Relaxed crystal structures

Li2AgBiBr6 (C2), relaxed in r2SCAN+rVV10:
{"group": "C2", "cell": {"a": 6.89, "b": 12.018, "c": 6.924, "beta": 109.38}, "sites": [["Li", "2a", 0, 0, 0], ["Li", "2a", 0, 0.3396, 0], ["Ag", "2b", 0, 0.5072, 0.5], ["Bi", "2a", 0, 0.6685, 0], ["Br", "4c", 0.2328, 0.1661, 0.2412], ["Br", "4c", 0.2506, 0.4958, 0.2448], ["Br", "4c", 0.2462, 0.3416, 0.7619]]}

Na2AgBiBr6 (R3), relaxed in r2SCAN+rVV10:
{"group": "R3", "cell": {"a": 7.257, "c": 19.621}, "sites": [["Na", "3a", 0, 0, 0.298], ["Na", "3a", 0, 0, 0.7919], ["Ag", "3a", 0, 0, 0.4927], ["Bi", "3a", 0, 0, -0.0145], ["Br", "9b", 0.0343, 0.3485, 0.0634], ["Br", "9b", 0.6492, 0.9744, 0.5605]]}

Na2AgAsCl6 (R3), relaxed in r2SCAN+rVV10:
{"group": "R3", "cell": {"a": 6.762, "c": 17.948}, "sites": [["Na", "3a", 0, 0, 0.298], ["Na", "3a", 0, 0, 0.7882], ["Ag", "3a", 0, 0, 0.4955], ["As", "3a", 0, 0, -0.0125], ["Cl", "9b", 0.0395, 0.3265, 0.0648], ["Cl", "9b", 0.6376, 0.9529, 0.5687]]}

Na2BiCuBr6 (R3), relaxed in r2SCAN+rVV10:
{"group": "R3", "cell": {"a": 7.148, "c": 20.008}, "sites": [["Na", "3a", 0, 0, 0.298], ["Na", "3a", 0, 0, 0.7897], ["Cu", "3a", 0, 0, 0.5575], ["Bi", "3a", 0, 0, -0.0158], ["Br", "9b", 0.0282, 0.3427, 0.0571], ["Br", "9b", 0.6617, 0.9836, 0.5542]]}

Na2CuSbBr6 (R3), relaxed in r2SCAN+rVV10:
{"group": "R3", "cell": {"a": 7.118, "c": 19.869}, "sites": [["Na", "3a", 0, 0, 0.298], ["Na", "3a", 0, 0, 0.7905], ["Cu", "3a", 0, 0, 0.557], ["Sb", "3a", 0, 0, -0.0159], ["Br", "9b", 0.0292, 0.3326, 0.0571], ["Br", "9b", 0.662, 0.9846, 0.5545]]}

Na2BiCuCl6 (R3), relaxed in r2SCAN+rVV10:
{"group": "R3", "cell": {"a": 6.785, "c": 18.942}, "sites": [["Na", "3a", 0, 0, 0.298], ["Na", "3a", 0, 0, 0.7908], ["Cu", "3a", 0, 0, 0.5563], ["Bi", "3a", 0, 0, -0.0127], ["Cl", "9b", 0.0274, 0.3454, 0.0579], ["Cl", "9b", 0.661, 0.9803, 0.5565]]}

K2BiCuCl6 (R3), relaxed in r2SCAN+rVV10:
{"group": "R3", "cell": {"a": 7.341, "c": 18.234}, "sites": [["K", "3a", 0, 0, 0.296], ["K", "3a", 0, 0, 0.7889], ["Cu", "3a", 0, 0, 0.5788], ["Bi", "3a", 0, 0, 0.0172], ["Cl", "9b", 0.0842, 0.3356, 0.0924], ["Cl", "9b", 0.6668, 0.925, 0.5862]]}

Na2BiCuCl6 (R3), relaxed in r2SCAN:
{"group": "R3", "cell": {"a": 6.831, "c": 19.403}, "sites": [["Na", "3a", 0, 0, 0.298], ["Na", "3a", 0, 0, 0.7911], ["Cu", "3a", 0, 0, 0.5584], ["Bi", "3a", 0, 0, -0.0136], ["Cl", "9b", 0.0238, 0.3419, 0.0554], ["Cl", "9b", 0.6612, 0.9777, 0.5575]]}

K2AgBiCl6 (R3), relaxed in r2SCAN+rVV10:
{"group": "R3", "cell": {"a": 7.466, "c": 17.856}, "sites": [["K", "3a", 0, 0, 0.28], ["K", "3a", 0, 0, 0.7713], ["Ag", "3a", 0, 0, 0.5065], ["Bi", "3a", 0, 0, 0.0033], ["Cl", "9b", 0.0823, 0.3404, 0.0835], ["Cl", "9b", 0.6549, 0.9188, 0.5802]]}

Na2BiCuCl6 (R3), relaxed in r2SCAN:
{"group": "R3", "cell": {"a": 6.868, "c": 19.054}, "sites": [["Bi", "3a", 0, 0, 0.312], ["Na", "3a", 0, 0, 0.7993], ["Cu", "3a", 0, 0, 0.5641], ["Na", "3a", 0, 0, 0.9898], ["Cl", "9b", 0.025, 0.3551, 0.0594], ["Cl", "9b", 0.6637, -0.02, 0.5638]]}

Na2BiAuCl6 (R3), relaxed in r2SCAN:
{"group": "R3", "cell": {"a": 6.965, "c": 19.218}, "sites": [["Na", "3a", 0, 0, 0.298], ["Na", "3a", 0, 0, 0.7834], ["Au", "3a", 0, 0, 0.5531], ["Bi", "3a", 0, 0, -0.0172], ["Cl", "9b", 0.0218, 0.3384, 0.0514], ["Cl", "9b", 0.6353, 0.9802, 0.5523]]}

Li2BiCuCl6 (R3), relaxed in r2SCAN+rVV10:
{"group": "R3", "cell": {"a": 6.487, "c": 18.017}, "sites": [["Li", "3a", 0, 0, 0.302], ["Li", "3a", 0, 0, 0.7853], ["Cu", "3a", 0, 0, 0.5508], ["Bi", "3a", 0, 0, -0.0145], ["Cl", "9b", 0.0124, 0.3689, 0.0539], ["Cl", "9b", 0.6532, -0.0009, 0.5512]]}

Na2CuSbCl6 (R3), relaxed in r2SCAN+rVV10:
{"group": "R3", "cell": {"a": 6.748, "c": 18.847}, "sites": [["Na", "3a", 0, 0, 0.298], ["Na", "3a", 0, 0, 0.7919], ["Cu", "3a", 0, 0, 0.5552], ["Sb", "3a", 0, 0, -0.014], ["Cl", "9b", 0.0278, 0.3308, 0.0574], ["Cl", "9b", 0.663, 0.9849, 0.5557]]}
